Relaxed surfaces of Pd4Si (Cmmm)

Miller indices refer to the conventional cell with roughly a = 4.0 Å, b = 9.9 Å, c = 3.9 Å. A slab's termination, or an adsorbate's site, needn't be the most stable one. Unless it was free, the lattice is the bulk crystal's, which may come from another functional.

A (010) slab (8 Pd and 2 Si atoms), relaxed in RPBE:
10
Lattice="3.946 0 0 0 4.046 0 0 0 22.1531" pbc="T T F"
Pd 1.973 0 7.174
Pd 0 2.023 7.175
Si 0 0 8.569
Pd 1.973 0 10.045
Pd 0 2.023 10
Pd 1.973 2.023 12.108
Pd 0 0 12.153
Si 0 2.023 13.584
Pd 0 0 14.978
Pd 1.973 2.023 14.979

A (010) slab with H added as an adsorbate (1 H, 16 Pd and 4 Si atoms), relaxed in RPBE with the first 10 atoms held:
21
Lattice="3.946 4.046 0 -3.946 4.046 0 0 0 22.1531" pbc="T T F"
Pd 0 2.023 5.925
Pd -1.973 4.046 5.924
Pd 1.973 4.046 5.924
Pd 0 6.069 5.925
Si 0 0 7.319
Si 0 4.046 7.319
Pd 0 2.023 8.75
Pd -1.973 4.046 8.795
Pd 1.973 4.046 8.795
Pd 0 6.069 8.75
Pd -1.973 2.145 10.861
Pd 0.14 4.046 10.94
Pd 3.806 4.046 10.94
Pd -1.973 5.947 10.861
Si 0 2.023 12.335
Si 0 6.069 12.335
Pd 1.973 2.582 13.628
Pd 1.973 5.51 13.628
Pd -3.414 4.046 13.684
Pd -0.533 4.046 13.684
H -1.973 4.046 14.681

A (010) slab with H added as an adsorbate (1 H, 16 Pd and 4 Si atoms), relaxed in RPBE with the first 10 atoms held:
21
Lattice="3.946 4.046 0 -3.946 4.046 0 0 0 22.1531" pbc="T T F"
Pd 0 2.023 5.925
Pd -1.973 4.046 5.924
Pd 1.973 4.046 5.924
Pd 0 6.069 5.925
Si 0 0 7.319
Si 0 4.046 7.319
Pd 0 2.023 8.75
Pd -1.973 4.046 8.795
Pd 1.973 4.046 8.795
Pd 0 6.069 8.75
H -1.973 4.046 10.657
Pd -1.973 2.114 10.909
Pd -1.973 5.978 10.909
Pd 0.113 4.046 10.959
Pd 3.833 4.046 10.959
Si 0 2.023 12.412
Si 0 6.069 12.412
Pd 1.973 2.586 13.688
Pd -3.415 4.046 13.71
Pd -0.531 4.046 13.71
Pd 1.973 5.506 13.688

A (010) slab with H added as an adsorbate (1 H, 16 Pd and 4 Si atoms), relaxed in RPBE with the first 10 atoms held:
21
Lattice="3.946 4.046 0 -3.946 4.046 0 0 0 22.1531" pbc="T T F"
Pd 0 2.023 5.925
Pd -1.973 4.046 5.924
Pd 1.973 4.046 5.924
Pd 0 6.069 5.925
Si 0 0 7.319
Si 0 4.046 7.319
Pd 0 2.023 8.75
Pd -1.973 4.046 8.795
Pd 1.973 4.046 8.795
Pd 0 6.069 8.75
Pd 0 0 10.9
Pd -1.973 2.023 10.869
Pd 1.973 2.023 10.869
Pd 0 4.046 10.913
Si 0 2.045 12.334
Si 0 6.047 12.334
Pd 0 0 13.684
Pd 0 4.046 13.727
Pd -1.973 2.023 13.75
Pd 1.973 2.023 13.75
H 0 0 15.281

A (010) slab (16 Pd and 4 Si atoms), relaxed in RPBE with the first 10 atoms held:
20
Lattice="3.946 4.046 0 -3.946 4.046 0 0 0 22.1531" pbc="T T F"
Pd 0 2.023 5.925
Pd -1.973 4.046 5.924
Pd 1.973 4.046 5.924
Pd 0 6.069 5.925
Si 0 0 7.319
Si 0 4.046 7.319
Pd 0 2.023 8.75
Pd -1.973 4.046 8.795
Pd 1.973 4.046 8.795
Pd 0 6.069 8.75
Pd -1.973 2.17 10.879
Pd 0.155 4.046 10.916
Pd 3.791 4.046 10.916
Pd -1.973 5.922 10.879
Si 0 2.023 12.334
Si 0 6.069 12.334
Pd 1.973 2.601 13.617
Pd -3.39 4.046 13.616
Pd -0.556 4.046 13.616
Pd 1.973 5.492 13.617
